Relaxed structures: P42/mnm MgH2(101) on Pnma Ca2GeO4(100)

3 cells of MgH2(101) on 2 of Ca2GeO4(100), with [10-1] along [001]; the film is strained by +1.0% and −2.6% in the plane and +0.4% along its normal. The learned potential PET-MAD placed the film on the substrate, for up to three pairs of terminations. DFT then relaxed up to 6 Å on each side of the interface, with the rest of the substrate held and the rest of the film rigid, and the same atoms of each slab alone.

The interface (32 Ca, 16 Ge, 96 H, 48 Mg and 64 O atoms), relaxed in r2SCAN+rVV10:
256
Lattice="5.2371 0 0 0 13.5384 0 0 0 56" pbc="T T F"
Ca 2.791 1.692 7.215
Ca 2.791 8.462 7.215
O 3.718 3.599 7.597
O 3.717 6.556 7.601
O 3.718 10.368 7.597
O 3.717 13.325 7.601
Ge 3.054 5.076 8.305
Ge 3.054 11.845 8.305
O 1.338 5.077 8.504
O 1.338 11.846 8.504
O 1.485 1.69 8.909
O 1.485 8.459 8.909
Ca 0.047 3.427 9.409
Ca 0.047 6.723 9.413
Ca 0.047 10.196 9.409
Ca 0.047 13.492 9.413
O 3.817 5.074 9.934
O 3.817 11.843 9.934
O 4.006 1.692 10.421
O 4.006 8.461 10.421
Ge 2.271 1.691 10.539
Ge 2.271 8.46 10.539
O 1.504 0.299 11.29
O 1.502 3.083 11.288
O 1.504 7.068 11.29
O 1.502 9.852 11.288
Ca 2.599 5.076 11.873
Ca 2.599 11.845 11.873
Ca 5.195 1.692 12.554
Ca 5.195 8.461 12.554
O 4.105 3.677 13.195
O 4.105 6.477 13.195
O 4.105 10.446 13.195
O 4.105 13.246 13.195
O 1.386 5.077 14.004
Ge 4.877 5.077 13.965
O 1.386 11.846 14.004
Ge 4.877 11.846 13.965
O 1.111 1.692 14.531
O 1.111 8.461 14.531
Ca 2.619 0 15.059
Ca 2.619 3.385 15.059
Ca 2.619 6.769 15.059
Ca 2.619 10.154 15.059
O 4.126 5.077 15.587
O 4.126 11.846 15.587
O 3.851 1.692 16.114
O 3.851 8.461 16.114
Ge 0.36 1.692 16.153
Ge 0.36 8.461 16.153
O 1.132 0.292 16.923
O 1.132 3.092 16.923
O 1.132 7.061 16.923
O 1.132 9.861 16.923
Ca 0.042 5.077 17.564
Ca 0.042 11.846 17.564
Ca 2.66 1.692 18.231
Ca 2.66 8.461 18.231
O 3.75 3.677 18.872
O 3.75 6.477 18.872
O 3.75 10.446 18.872
O 3.75 13.246 18.872
Ge 2.979 5.077 19.642
Ge 2.979 11.846 19.642
O 1.232 5.077 19.681
O 1.232 11.846 19.681
O 1.508 1.692 20.208
O 1.508 8.461 20.208
Ca 0 0 20.736
Ca 0 3.385 20.736
Ca 0 6.769 20.736
Ca 0 10.154 20.736
O 3.729 5.077 21.264
O 3.729 11.846 21.264
Ge 2.258 1.692 21.83
O 4.005 1.692 21.791
Ge 2.258 8.461 21.83
O 4.005 8.461 21.791
O 1.487 0.292 22.6
O 1.487 3.092 22.6
O 1.487 7.061 22.6
O 1.487 9.861 22.6
Ca 2.577 5.077 23.241
Ca 2.577 11.846 23.241
Ca 5.181 1.702 23.925
Ca 5.218 8.438 23.918
O 4.157 3.746 24.415
O 4.116 13.152 24.517
O 4.09 6.542 24.552
O 4.051 10.368 24.624
O 1.376 5.143 25.225
Ge 4.879 5.12 25.267
Ge 4.815 11.774 25.358
O 1.298 11.783 25.723
O 1.194 1.602 25.805
O 1.05 8.547 25.958
Ca 2.611 3.392 26.22
Ca 2.693 0.091 26.412
Ca 2.59 6.721 26.417
Ca 2.677 10.014 26.597
O 4.05 5.057 26.84
O 3.926 1.777 27.047
O 4.009 11.821 26.97
Ge 0.374 1.881 27.387
Ge 0.351 8.282 27.578
O 3.836 8.341 27.841
O 1.078 3.397 27.854
O 0.984 6.726 27.954
Ca 0.548 11.909 28.269
O 0.924 0.528 28.409
O 1.031 9.657 28.467
Ca 5.105 4.971 28.798
H 2.929 6.175 29.693
H 2.271 11.372 29.753
H 4.904 2.687 29.85
Mg 3.712 7.882 29.946
H 2.45 1.928 30.096
H 4.917 11.52 30.138
H 0.044 6.761 30.273
Mg 0.843 1.235 30.375
Mg 0.986 10.006 30.479
Mg 3.422 12.419 30.767
Mg 3.466 3.117 30.891
H 2.017 8.462 31.032
Mg 1.659 6.154 31.074
H 4.546 9.201 31.121
H 4.441 0.385 31.245
H 4.391 4.697 31.331
H 1.808 4.271 31.372
H 1.795 13.258 31.403
H 0.649 1.995 32.317
H 3.157 6.846 32.255
H 0.856 10.82 32.306
H 3.364 11.499 32.396
H 3.277 2.491 32.608
H 0.724 6.543 32.641
Mg 4.375 5.565 33.03
Mg 4.487 10.101 33.039
Mg 4.431 1.082 33.126
Mg 1.685 3.368 33.14
Mg 1.766 12.368 33.112
Mg 1.877 7.904 33.232
H 2.929 9.284 33.804
H 0.21 13.182 33.837
H 2.867 0.197 33.883
H 0.166 4.204 33.901
H 2.794 4.767 33.877
H 0.287 8.754 33.876
H 4.279 6.499 34.797
H 4.31 10.96 34.823
H 1.668 11.478 34.831
H 4.328 1.905 34.887
H 1.667 2.479 34.864
H 1.726 7.067 34.937
Mg 2.753 1.088 35.612
Mg 0.133 3.342 35.612
Mg 2.753 5.601 35.612
Mg 0.133 7.855 35.612
Mg 2.753 10.113 35.612
Mg 0.133 12.368 35.612
H 1.223 0.211 36.378
H 3.841 4.215 36.374
H 1.223 4.723 36.378
H 3.841 8.728 36.374
H 1.223 9.236 36.378
H 3.841 13.241 36.374
H 2.663 1.962 37.341
H 0.044 2.47 37.344
H 2.663 6.475 37.341
H 0.044 6.983 37.344
H 2.663 10.988 37.341
H 0.044 11.496 37.344
Mg 1.135 1.088 38.105
Mg 3.752 3.342 38.105
Mg 1.135 5.601 38.105
Mg 3.752 7.855 38.105
Mg 1.135 10.113 38.105
Mg 3.752 12.368 38.105
H 4.842 0.211 38.871
H 2.223 4.215 38.868
H 4.842 4.723 38.871
H 2.223 8.728 38.868
H 4.842 9.236 38.871
H 2.223 13.241 38.868
H 1.044 1.962 39.834
H 3.663 2.47 39.837
H 1.044 6.475 39.834
H 3.663 6.983 39.837
H 1.044 10.988 39.834
H 3.663 11.496 39.837
Mg 4.753 1.088 40.599
Mg 2.133 3.342 40.599
Mg 4.753 5.601 40.599
Mg 2.133 7.855 40.599
Mg 4.753 10.113 40.599
Mg 2.133 12.368 40.599
H 3.223 0.211 41.365
H 0.604 4.215 41.362
H 3.223 4.723 41.365
H 0.604 8.728 41.362
H 3.223 9.236 41.365
H 0.604 13.241 41.362
H 4.663 1.962 42.328
H 2.045 2.47 42.331
H 4.663 6.475 42.328
H 2.045 6.983 42.331
H 4.663 10.988 42.328
H 2.045 11.496 42.331
Mg 3.135 1.088 43.092
Mg 0.515 3.342 43.093
Mg 3.135 5.601 43.092
Mg 0.515 7.855 43.093
Mg 3.135 10.113 43.092
Mg 0.515 12.368 43.093
H 1.561 0.251 43.83
H 4.183 4.182 43.834
H 1.561 4.763 43.83
H 4.183 8.695 43.834
H 1.561 9.276 43.83
H 4.183 13.208 43.834
H 3.031 1.928 44.826
H 0.412 2.496 44.824
H 3.031 6.441 44.826
H 0.412 7.009 44.824
H 3.031 10.953 44.826
H 0.412 11.522 44.824
Mg 1.464 1.112 45.578
Mg 4.082 3.312 45.579
Mg 1.464 5.625 45.578
Mg 4.082 7.825 45.579
Mg 1.464 10.138 45.578
Mg 4.082 12.338 45.579
H 5.124 0.241 46.254
H 2.509 4.186 46.258
H 5.124 4.754 46.254
H 2.509 8.698 46.258
H 5.124 9.267 46.254
H 2.509 13.211 46.258
H 1.374 1.902 47.383
H 3.983 2.512 47.382
H 1.374 6.415 47.383
H 3.983 7.025 47.382
H 1.374 10.928 47.383
H 3.983 11.537 47.382
Mg 4.976 0.917 48.023
Mg 2.355 3.505 48.026
Mg 4.976 5.43 48.023
Mg 2.355 8.018 48.026
Mg 4.976 9.943 48.023
Mg 2.355 12.531 48.026
H 3.474 0.26 48.837
H 0.847 4.156 48.839
H 3.474 4.773 48.837
H 0.847 8.668 48.839
H 3.474 9.285 48.837
H 0.847 13.181 48.839

The strained slab of P42/mnm MgH2(101) alone (96 H and 48 Mg atoms), relaxed in r2SCAN+rVV10:
144
Lattice="5.2371 0 0 0 13.5384 0 0 0 32" pbc="T T F"
H 2.384 1.917 6.517
H 5.002 2.534 6.519
H 2.386 6.428 6.517
H 5 7.043 6.514
H 2.386 10.941 6.517
H 5.001 11.556 6.52
Mg 0.88 1.265 7.326
Mg 3.498 3.188 7.33
Mg 0.88 5.777 7.327
Mg 3.497 7.701 7.33
Mg 0.88 10.289 7.329
Mg 3.5 12.212 7.33
H 4.483 0.273 7.966
H 1.864 4.181 7.97
H 4.483 4.782 7.967
H 1.864 8.693 7.97
H 4.483 9.298 7.969
H 1.864 13.206 7.966
H 0.723 1.942 9.096
H 3.342 2.511 9.098
H 0.723 6.455 9.096
H 3.34 7.021 9.098
H 0.725 10.968 9.097
H 3.344 11.538 9.099
Mg 4.385 1.069 9.771
Mg 1.766 3.385 9.773
Mg 4.385 5.582 9.772
Mg 1.766 7.897 9.773
Mg 4.385 10.096 9.772
Mg 1.768 12.411 9.772
H 2.818 0.256 10.525
H 0.201 4.202 10.527
H 2.819 4.768 10.527
H 0.202 8.716 10.528
H 2.818 9.281 10.526
H 0.201 13.227 10.527
H 4.287 1.938 11.519
H 1.669 2.521 11.521
H 4.287 6.452 11.519
H 1.667 7.032 11.519
H 4.287 10.963 11.519
H 1.669 11.546 11.519
Mg 2.716 1.103 12.259
Mg 0.096 3.358 12.259
Mg 2.716 5.616 12.259
Mg 0.096 7.871 12.259
Mg 2.716 10.129 12.259
Mg 0.096 12.384 12.259
H 1.186 0.226 13.025
H 3.804 4.231 13.021
H 1.186 4.739 13.025
H 3.804 8.744 13.021
H 1.186 9.252 13.025
H 3.804 13.257 13.021
H 2.626 1.978 13.988
H 0.007 2.486 13.991
H 2.626 6.491 13.988
H 0.007 6.998 13.991
H 2.626 11.004 13.988
H 0.007 11.511 13.991
Mg 1.098 1.103 14.752
Mg 3.715 3.358 14.752
Mg 1.098 5.616 14.752
Mg 3.715 7.871 14.752
Mg 1.098 10.129 14.752
Mg 3.715 12.384 14.752
H 4.805 0.226 15.518
H 2.186 4.231 15.515
H 4.805 4.739 15.518
H 2.186 8.744 15.515
H 4.805 9.252 15.518
H 2.186 13.257 15.515
H 1.007 1.978 16.481
H 3.626 2.486 16.484
H 1.007 6.491 16.481
H 3.626 6.998 16.484
H 1.007 11.004 16.481
H 3.626 11.511 16.484
Mg 4.717 1.103 17.246
Mg 2.097 3.358 17.246
Mg 4.717 5.616 17.246
Mg 2.097 7.871 17.246
Mg 4.717 10.129 17.246
Mg 2.097 12.384 17.246
H 3.186 0.226 18.012
H 0.567 4.231 18.009
H 3.186 4.739 18.012
H 0.567 8.744 18.009
H 3.186 9.252 18.012
H 0.567 13.257 18.009
H 4.626 1.978 18.975
H 2.008 2.486 18.978
H 4.626 6.491 18.975
H 2.008 6.998 18.978
H 4.626 11.004 18.975
H 2.008 11.511 18.978
Mg 3.098 1.103 19.739
Mg 0.478 3.358 19.74
Mg 3.098 5.616 19.739
Mg 0.478 7.871 19.74
Mg 3.098 10.129 19.739
Mg 0.478 12.384 19.74
H 1.524 0.266 20.477
H 4.146 4.198 20.481
H 1.524 4.779 20.477
H 4.146 8.71 20.481
H 1.524 9.292 20.477
H 4.146 13.223 20.481
H 2.994 1.943 21.473
H 0.375 2.512 21.471
H 2.994 6.456 21.473
H 0.375 7.025 21.471
H 2.994 10.969 21.473
H 0.375 11.537 21.471
Mg 1.428 1.128 22.225
Mg 4.046 3.328 22.226
Mg 1.428 5.641 22.225
Mg 4.046 7.841 22.226
Mg 1.428 10.153 22.225
Mg 4.046 12.353 22.226
H 5.087 0.257 22.901
H 2.473 4.201 22.905
H 5.087 4.77 22.901
H 2.473 8.714 22.905
H 5.087 9.283 22.901
H 2.473 13.227 22.905
H 1.337 1.918 24.03
H 3.946 2.527 24.029
H 1.337 6.431 24.03
H 3.946 7.04 24.029
H 1.337 10.943 24.03
H 3.946 11.553 24.029
Mg 4.939 0.933 24.67
Mg 2.318 3.52 24.673
Mg 4.939 5.445 24.67
Mg 2.318 8.033 24.673
Mg 4.939 9.958 24.67
Mg 2.318 12.546 24.673
H 3.437 0.275 25.484
H 0.81 4.171 25.486
H 3.437 4.788 25.484
H 0.81 8.684 25.486
H 3.437 9.301 25.484
H 0.81 13.197 25.486
